Relaxed crystal structures

Hf5Al2C3 (R-3m), relaxed in r2SCAN:
{"group": "R-3m", "cell": {"a": 3.275, "c": 50.915}, "sites": [["Hf", "3a", 0, 0, 0], ["Hf", "6c", 0, 0, 0.1912], ["Hf", "6c", 0, 0, 0.283], ["Al", "6c", 0, 0, 0.0964], ["C", "3b", 0, 0, 0.5], ["C", "6c", 0, 0, 0.3606]]}

Hf2CBi (R-3m), relaxed in r2SCAN:
{"group": "R-3m", "cell": {"a": 3.45, "c": 21.391}, "sites": [["Hf", "6c", 0, 0, 0.2799], ["C", "3a", 0, 0, 0], ["Bi", "3b", 0, 0, 0.5]]}
